Relaxed structures: amorphous As7Se78Te15

A learned potential made each cell by melting and quenching, and DFT then relaxed it at 0 K.

A cell of the glass, with its volume free (As6Se76Te15), relaxed in r2SCAN+rVV10:
97
Lattice="14.4257 0 0 0 14.4257 0 0 0 14.4257" pbc="T T T"
Se 3.032 2.435 0.315
Se 9.037 4.167 0.541
Se 7.203 7.519 0.718
Se 11.748 1.591 1.111
Te 3.714 6.385 1.131
Se 13.398 10.761 1.287
Se 4.165 9.206 1.357
Se 6.873 13.868 1.441
Te 1.343 14.079 1.441
Se 11.616 5.805 1.484
Se 5.854 11.624 1.623
Se 13.581 6.979 1.659
Te 8.69 2.118 1.992
Se 10.074 12.21 2.028
As 3.583 0.886 2.122
Se 2.055 9.727 2.249
Se 8.904 8.232 2.265
Se 11.531 10.508 2.671
Se 14.112 3.493 2.978
Se 6.562 3.011 3.148
Se 0.745 5.539 3.09
Se 5.014 5.841 3.273
Se 10.702 13.946 3.46
Se 2.773 2.041 4.093
Te 11.707 3.892 4.058
Te 5.62 11.608 4.187
As 2.369 11.118 4.262
Se 7.888 8.275 4.354
Se 4.079 7.652 4.634
Se 8.949 5.199 4.73
Se 14.421 11.175 4.774
Se 7.887 10.61 4.863
Se 8.756 14.031 4.877
Se 3.446 0.176 5.315
Se 1.098 6.137 5.503
Te 14.07 13.593 5.52
Te 7.271 3.333 5.582
Se 11.701 1.92 5.678
Se 11.822 7.199 5.686
Se 5.74 0.643 5.927
Se 11.183 9.453 5.919
Se 2.877 9.802 6.269
As 4.391 6.086 6.446
Se 10.03 6.067 6.721
Se 14.152 4.771 6.766
Se 9.56 14.197 7.048
Se 4.379 11.433 7.059
Se 6.345 7.28 7.176
Se 1.045 13.823 7.626
Te 1.387 3.013 7.84
Te 7.236 11.274 7.916
Se 12.054 2.424 7.971
Se 2.64 6.867 7.972
As 12.27 10.049 8.008
Se 9.734 12.057 8.005
Se 14.037 8.429 8.129
Se 5.761 0.282 8.233
Se 7.299 5.477 8.335
Se 9.778 3.096 8.449
Se 10.4 8.963 9.129
Se 5.133 2.346 9.16
Se 2.641 4.888 9.229
Se 1.08 9.964 9.152
Se 14.191 13.319 9.597
Se 8.665 1.596 9.834
Se 2.98 1.875 9.946
Se 5.024 9.186 10.153
Se 13.835 5.23 10.329
Te 11.262 5.499 10.278
Se 7.015 12.327 10.344
Se 7.896 6.426 10.43
Se 3.203 12.318 10.431
Se 14.407 0.73 11.013
Se 11.323 7.956 11.03
Se 12.351 1.971 11.094
Se 0.329 9.6 11.404
As 5.145 11.245 11.418
Se 5.946 5.794 11.607
Se 8.304 2.847 11.937
Se 11.005 0.305 12.142
Se 8.323 9.828 12.13
As 5.185 8.01 12.248
Te 3.02 14.13 12.204
Se 6.403 1.598 12.44
Se 11.873 11.082 12.382
Se 14.171 5.981 12.525
Se 2.909 7.157 12.529
Se 2.11 9.385 12.887
Se 9.7 11.357 13.241
Te 8.962 7.62 13.298
Te 7.474 13.865 13.397
Se 0.016 4.077 13.858
Se 12.733 9.469 13.88
Se 12.391 14.377 13.976
Te 11.81 3.86 14.075
Te 4.951 4.064 14.343
Se 2.49 12.514 14.262

A cell of the glass, with its volume free (As8Se79Te15), relaxed in r2SCAN+rVV10:
102
Lattice="14.6453 0 0 0 14.6453 0 0 0 14.6453" pbc="T T T"
As 0.706 10.865 0.235
Se 14.022 3.437 0.574
Te 2.87 1.243 1.056
Se 3.775 7.805 1.095
Te 7.217 8.876 1.135
Se 13.161 10.852 1.089
Se 8.997 10.701 1.267
Te 0.373 5.606 1.445
Se 8.433 6.682 1.403
Se 7.817 2.397 1.564
Se 12.082 13.673 1.669
Se 13.007 6.935 2.135
Se 4.352 3.323 2.306
Te 0.419 1.782 2.353
Se 1.889 10.965 2.409
Se 10.731 0.733 2.499
Se 5.966 1.761 2.923
Se 11.858 4.078 3.297
Te 5.379 12.667 3.345
Se 3.765 7.291 3.38
Se 7.876 13.434 3.489
As 8.628 11.133 3.62
Se 11.01 9.109 3.73
Se 2.107 14.46 3.706
Se 1.553 7.985 3.846
Se 14.635 11.292 3.82
Se 12.216 1.856 4.012
Se 6.945 6.125 3.978
Se 10.97 11.459 4.175
Se 8.275 4.255 4.462
Se 0.632 5.979 4.655
Se 5.319 10.538 4.651
Se 10.459 5.108 4.889
Se 3.439 0.897 5.268
Se 12.508 8.365 5.371
Te 3.041 3.488 5.518
Te 8.814 1.233 5.783
Se 0.827 11.008 6.029
Se 0.278 2.794 6.103
Se 6.226 6.986 6.091
Se 5.571 3.083 6.185
Se 10.244 13.906 6.603
Te 8.389 8.145 6.765
Se 4.583 11.153 6.9
Se 8.838 12.061 6.946
Se 0.924 6.404 7.037
Se 1.711 12.964 6.969
Te 13.228 4.355 7.117
Se 3.008 5.485 7.484
Se 11.493 8.725 7.456
Se 5.958 14.249 7.537
Se 3.25 9.378 7.559
Se 9.594 2.624 7.811
Se 14.345 14.083 7.78
Se 11.88 2.181 7.913
Te 12.185 11.145 8.013
Se 6.018 3.999 8.3
Se 9.323 6.417 8.42
Se 4.831 7.987 8.692
As 7.247 12.596 8.718
Se 0.67 1.268 8.79
Se 14.443 10.459 8.962
Te 4.048 14.225 9.253
As 6.882 2.006 9.469
Se 13.094 4.713 9.733
Se 14.176 6.743 10.023
Se 6.049 9.507 10.018
Se 8.655 13.901 10.212
Se 2.274 3.908 10.419
Te 10.141 11.028 10.509
Se 9.054 7.235 10.594
Se 5.122 1.266 10.922
Se 9.96 3.651 10.875
Se 12.111 0.168 10.975
Se 1.407 0.387 10.959
Se 10.913 8.616 11.059
Se 7.615 3.474 11.248
Se 14.007 10.029 11.243
Te 1.563 6.071 11.515
Se 5.289 6.391 11.579
As 1.107 2.55 12.079
As 5.745 8.669 12.249
Se 14.198 12.141 12.201
As 7.328 13.13 12.153
Te 11.335 2.197 12.422
Se 8.311 10.954 12.451
As 11.972 13.129 12.717
Se 3.489 9.454 12.803
Se 12.548 5.986 13.069
Se 3.95 13.132 13.438
Se 3.04 2.716 13.499
Se 5.574 5.4 13.685
Se 8.89 5.922 13.811
Se 8.656 14.11 13.907
Se 7.614 1.638 14.032
Se 0.466 8.438 14.003
Se 1.818 13.875 14.101
Se 10.943 4.915 14.362
Se 4.245 11.018 14.438
Se 13.106 14.565 14.352
Te 12.654 8.32 14.522
Se 3.42 5.737 14.602

A cell of the glass, with its volume free (As6Se77Te15), relaxed in r2SCAN+rVV10:
98
Lattice="14.4601 0 0 0 14.4601 0 0 0 14.4601" pbc="T T T"
Te 6.327 13.916 0.173
Te 10.419 6.587 0.423
Se 13.063 10.837 0.461
As 0.194 4.165 0.729
Se 11.212 4.182 1.033
Se 2.129 5.603 0.957
Te 4.655 8.079 1.254
Se 13.807 8.787 1.33
Te 10.531 10.953 1.27
Se 6.715 1.626 1.491
Se 2.486 1.22 1.63
Se 1.887 13.471 1.588
Se 3.189 10.19 1.728
Se 7.48 10.989 1.725
As 9.009 1.822 2.208
Se 5.486 5.084 2.3
Se 12.552 14.364 2.51
Se 7.84 5.347 2.577
Te 7.218 8.801 2.866
Se 0.479 3.653 3.063
Se 4.476 6.644 3.703
Se 9.766 8.452 3.679
Te 0.243 13.116 3.677
Se 5.751 12.36 3.811
Se 8.829 0.106 3.918
Se 12.373 1.731 3.865
Se 8.432 3.499 3.887
Se 0.06 5.771 3.971
Se 4.27 14.103 4.072
Te 3.342 10.465 4.23
Se 12.432 10.124 4.452
Se 12.281 5.738 4.713
Se 1.115 9.008 4.65
Se 10.986 11.983 4.67
Se 4.052 3.186 4.767
Se 0.974 0.385 5.165
Se 5.258 1.311 5.499
Se 9.313 6.95 5.451
Te 10.411 1.337 5.675
Te 8.765 11.204 5.674
As 14.309 10.584 5.895
Se 2.092 3.261 6.076
Se 12.236 3.945 6.223
Te 7.938 14.217 7.169
Te 6.525 6.507 7.318
Se 4.911 11.425 7.332
Se 6.519 3.917 7.41
Se 10.138 8.013 7.401
Se 3.056 8.261 7.356
Se 3.032 12.846 7.386
Se 11.975 14.388 7.383
Se 13.752 1.343 7.829
Se 13.78 9.094 7.76
Se 1.478 6.531 7.896
Se 2.562 4.459 8.046
As 8.745 4.627 8.018
Se 8.701 11.887 8.12
Se 3.552 0.452 8.413
Se 8.253 8.949 8.434
Te 12.749 5.046 8.823
Se 12.31 10.559 8.767
Se 7.534 1.302 9.153
Se 9.536 2.516 9.277
Se 5.142 10.453 9.465
As 3.778 8.428 9.613
Se 13.14 2.64 9.717
Se 5.429 6.592 9.662
Se 13.866 12.244 9.679
Se 1.359 11.083 9.97
Se 2.191 0.609 10.358
Se 8.635 4.994 10.388
Se 13.958 7.912 10.772
Se 10.406 12.99 10.817
Te 7.975 7.55 10.983
Se 10.636 7.328 11.077
Se 13.728 5.701 11.308
Se 2.479 3.826 11.418
Se 8.457 12.286 11.838
Se 6.019 3.216 11.885
Se 3.325 5.937 11.996
Te 11.803 9.321 12.069
Se 1.302 10.031 12.1
Se 7.115 14.253 12.197
Se 3.537 0.456 12.268
Se 11.96 13.359 12.646
Te 4.729 11.576 12.872
Se 9.778 1.776 13.046
As 3.924 2.75 13.036
Se 5.175 9.141 13.168
Se 11.577 3.216 13.375
Se 7.005 6.544 13.417
Se 2.208 11.757 13.402
Se 1.792 6.881 13.497
Se 7.307 4.229 13.567
Se 9.717 9.421 13.821
Se 10.443 14.252 14.164
Se 0.972 2.021 14.419
Se 12.854 7.174 14.356

A cell of the glass, with its volume free (As8Se79Te15), relaxed in r2SCAN+rVV10:
102
Lattice="14.789 0 0 0 14.789 0 0 0 14.789" pbc="T T T"
As 6.517 4.817 0.094
Se 4.184 5.442 0.138
Se 9.2 1.147 0.317
Te 7.265 14.219 0.397
Se 2.765 10.204 0.502
Te 0.951 6.699 0.612
Se 12.92 14.786 1.205
Te 11.181 3.764 1.292
Se 4.004 0.076 1.378
Se 7.357 10.547 1.414
Se 6.308 3.067 1.726
Se 11.856 7.301 1.783
Te 13.56 9.289 1.785
Te 1.123 11.625 1.922
Se 14.362 4.948 1.953
As 9.645 9.92 2
As 1.799 0.69 2.212
Se 2.759 2.899 2.248
Se 9.281 5.256 2.209
As 5.535 9.384 2.507
Se 10.513 12.022 2.767
Se 7.51 13.311 2.77
As 11.38 0.471 2.982
Se 6.438 7.212 2.989
Se 7.744 4.007 3.395
Se 4.289 6.297 3.419
Se 12.05 2.812 3.46
Se 12.523 10.909 3.49
Te 1.254 4.287 3.735
Se 7.775 0.692 3.856
Se 9.548 8.597 4.027
Se 1.862 10.637 4.19
Se 2.072 0.032 4.537
Se 3.863 11.811 4.655
Se 12.69 14.258 4.712
Se 5.403 10.043 4.812
Se 13.457 6.358 5.021
Se 4.242 0.726 5.059
Se 8.636 10.139 5.518
Se 3.94 2.999 5.61
Se 10.162 5.087 5.836
Se 4.34 6.302 5.793
Te 8.783 14.445 5.94
Se 14.242 8.287 6.073
Te 11.564 0.888 6.614
Se 3.172 8.137 6.65
Se 12.33 5.117 6.722
Se 10.502 11.017 6.673
Se 13.925 2.091 7.132
Se 8.733 6.458 7.132
Se 2.545 3.008 7.47
Se 1.11 7.335 7.454
Se 6.614 11.811 7.503
Se 7.203 4.872 7.949
Se 14.781 0.089 7.972
Te 7.134 0.721 8.218
Se 10.587 3.004 8.777
Se 11.663 8.199 8.808
Se 10.205 10.058 8.774
Se 3.064 14.156 8.762
Se 5.093 10.763 8.915
Se 7.866 13.191 8.972
Se 5.723 8.473 9.175
Te 4.28 3.524 9.436
As 1.477 0.979 9.638
Se 14.65 10.451 9.631
Se 3.175 5.874 9.67
Se 1.948 9.385 9.932
Te 8.253 3.868 10.078
Se 10.869 13.16 10.235
Se 13.14 8.862 10.5
Se 5.891 0.919 10.623
Se 14.671 4.634 10.601
Se 4.447 13.868 10.63
Se 11.165 2.113 10.86
Te 7.5 7.972 10.868
Se 9.755 0.253 11.22
Se 5.994 4.67 11.516
Se 1.854 5.667 11.536
Se 12.734 12.709 11.519
Se 0.962 14.328 11.502
Se 11.601 5.871 11.639
Se 2.893 10.658 11.706
Se 9.95 10.288 12.259
Se 6.724 11.965 12.393
Se 14.287 1.003 12.517
As 13.455 4.725 12.693
Se 3.013 2.172 13.216
Se 6.471 3.077 13.177
Se 6.502 8.428 13.215
Se 10.066 5.845 13.433
Te 4.156 7.548 13.367
As 1.21 10.116 13.388
Te 12.22 10.953 13.43
Se 14.021 6.928 13.55
Se 8.827 11.982 13.507
Se 0.105 12.156 13.849
Se 3.561 14.724 13.86
Se 5.08 11.926 13.992
Te 11.181 14.753 14.025
Se 0.874 2.282 14.082
Se 10.37 7.806 14.756

A cell of the glass, with its volume free (As6Se77Te15), relaxed in r2SCAN+rVV10:
98
Lattice="14.6193 0 0 0 14.6193 0 0 0 14.6193" pbc="T T T"
Se 2.79 5.631 0.016
Se 7.691 8.018 0.275
Se 5.924 3.203 0.615
Te 3.776 14.48 0.729
Se 2.083 1.783 0.807
Se 0.678 10.729 0.764
Se 0.829 13.125 1.02
Te 14.598 7.654 1.066
Te 11.847 0.788 1.32
Se 9.479 3.863 1.471
Se 12.475 8.434 2.23
Se 7.508 2.861 2.319
Se 8.606 8.832 2.353
Se 3.423 9.936 2.704
Se 2.653 3.01 2.782
Se 7.097 10.456 2.95
Se 11.233 11.678 2.877
Se 13.963 3.704 3.006
Te 9.158 13.159 3.332
Se 10.652 0.778 3.495
Se 11.961 6.597 3.614
Se 5.293 9.101 3.846
Te 5.341 5.579 4.028
Se 0.218 0.326 4.161
Se 2.342 11.352 4.274
As 0.917 2.592 4.432
Se 11.988 3.421 4.354
Te 4.947 1.506 4.515
Se 0.969 6.166 4.459
Se 7.833 5.611 4.595
Se 12.71 12.22 4.61
As 0.799 9.554 4.756
Se 7.419 1.286 5.088
Se 13.437 6.66 5.429
Se 8.32 7.718 5.521
Se 2.219 7.812 5.64
Se 4.615 3.797 5.664
Se 8.807 13.015 5.937
As 12.413 10.248 5.986
Te 1.476 14.229 6.24
Se 5.561 11.603 6.278
Se 12.829 3.35 6.577
Se 9.789 2.669 6.846
Se 9.222 10.886 6.782
Se 0.023 10.407 6.881
Se 3.789 10.27 7.097
Te 11.972 1.011 7.288
Se 7.876 1.478 7.431
Te 1.337 4.376 7.637
Se 5.382 13.539 7.612
Se 8.248 7.679 7.879
Se 11.269 11.105 7.915
Se 4.99 6.728 7.953
Se 14.512 0.374 8.133
Te 10.405 6.459 8.636
Se 4.935 2.051 8.716
Se 4.735 8.92 8.779
Se 14.138 7.478 8.861
Se 3.244 5.599 9.017
Se 7.036 13.215 9.246
Se 2.743 1.48 9.275
Se 2.27 12.416 9.335
Se 9.465 4.27 9.414
Se 0.301 3.945 9.862
Te 14.35 12.465 9.877
Se 13.268 5.74 10.121
Se 1.127 8.541 10.208
As 5.686 3.752 10.354
Se 6.05 11.584 10.614
Se 3.059 14.187 10.645
Te 12.223 1.662 10.667
Se 10.263 9.235 10.897
Se 9.381 11.415 11.162
Se 10.282 0.157 11.286
Se 7.499 2.434 11.317
As 11.418 12.64 11.348
Te 14.307 10.09 11.609
Se 8.712 4.366 11.775
Se 4.142 3.508 12.171
As 3.232 5.763 12.257
Se 5.447 6.723 12.301
Se 4.877 8.991 12.29
Se 5.247 12.769 12.515
Se 0.685 1.158 12.598
Te 0.362 13.304 13.029
Se 13.201 2.157 13.068
Te 11.23 8.536 13.142
Se 13.93 6.331 13.619
Se 2.129 10.111 13.637
Se 11.884 12.35 13.748
Se 0.796 4.49 14.094
Se 9.54 6.865 14.125
Se 5.76 1.13 14.185
Se 6.443 12.006 14.39
Se 10.266 2.343 14.533
Se 4.415 9.614 14.527
Se 9.836 11.46 14.51
Se 8.414 13.4 14.523

A cell of the glass, with its volume free (As8Se79Te15), relaxed in r2SCAN+rVV10:
102
Lattice="14.7996 0 0 0 14.7996 0 0 0 14.7996" pbc="T T T"
Se 7.327 2.086 0.089
Se 4.218 0.043 0.298
As 13.648 6.193 0.377
Se 12.575 0.256 0.537
Se 6.568 11.006 0.504
Te 11.139 12.795 0.607
Se 10.14 9.99 1.004
Se 11.324 6.2 1.085
Se 3.606 5.978 1.637
Se 14.751 14.338 1.62
As 7.881 9.48 1.836
Se 11.843 1.836 2.195
Te 2.71 9.85 2.197
Se 4.561 13.357 2.195
Se 0.607 8.49 2.443
Se 14.523 12.123 2.361
Se 2.293 2.73 2.505
Se 4.502 7.924 2.506
Se 6.942 3.794 2.915
Se 5.465 2.008 3.125
Se 0.229 3.783 3.102
Se 11.851 5.052 3.12
Te 10.663 13.077 3.438
Se 8.825 0.087 3.635
Te 2.553 13.922 3.636
Se 11.693 8.663 3.724
Se 7.909 11.059 3.691
Se 5.497 10.71 3.947
As 12.875 0.699 4.069
As 3.644 2.837 4.477
Se 8.508 3.4 4.624
Se 2.23 5.804 4.68
Se 8.902 7.006 4.711
Se 14.026 12.135 4.698
Se 14.242 2.627 4.945
As 11.274 6.588 4.879
Te 0.593 7.748 4.911
Te 7.071 13.889 5.204
Se 3.263 0.659 5.522
Se 4.334 6.619 5.455
Se 10.978 9.994 5.535
Se 11.243 0.945 5.879
Se 8.155 5.25 6.047
Se 1.353 11.957 6.018
Se 5.025 10.808 6.241
Se 12.809 9.7 7.008
Se 6.064 8.955 7.169
Se 13.045 0.775 7.398
Se 7.584 0.013 7.481
Se 6.615 2.238 7.528
Se 4.501 5.455 7.509
As 13.134 13.163 7.462
Se 10.707 12.768 7.738
Se 0.654 4.594 7.89
Se 12.519 7.539 7.91
Te 1.162 10.243 7.891
Se 1.063 6.901 8.095
Se 12.109 3.908 8.151
Te 8.138 10.164 8.215
Te 9.642 3.235 8.542
As 3.407 7.162 8.758
Se 3.166 13.369 8.751
Se 3.298 2.244 9.151
Se 5.611 2.451 9.603
Se 9.392 6.769 9.582
Se 10.799 11.298 9.575
Se 13.989 13.564 9.65
Se 9.79 0.95 9.723
Se 4.602 12.049 9.996
Se 0.287 3.922 10.114
Se 11.566 7.556 10.054
Se 8.053 8.607 10.2
Se 2.621 0.315 10.262
As 12.647 4.096 10.481
Te 0.289 11.379 10.472
Se 3.41 5.846 10.791
Te 3.128 10.164 11.127
Se 12.812 1.81 11.314
Te 10.115 12.802 11.543
Te 1.098 6.435 11.798
Se 10.538 1.566 11.895
Se 5.539 9.45 11.987
Te 9.104 4.384 12.543
Se 7.221 1.221 12.684
Se 0.837 13.104 12.704
Se 2.096 2.796 12.845
Se 12.329 12.883 12.76
Se 7.06 13.724 13.016
Se 10.209 7.468 13.207
Se 13.419 7.643 13.27
Se 4.696 13.512 13.272
Se 7.997 6.541 13.427
Se 2.183 8.194 13.426
Se 9.781 9.741 13.474
Se 0.249 9.577 13.68
Se 4.157 3.384 13.81
Se 2.12 11.569 13.752
Se 13.464 4.123 13.857
Te 4.558 5.896 13.979
Se 5.212 9.369 14.282
Se 0.419 2.72 14.512
Se 9.424 3.206 14.783
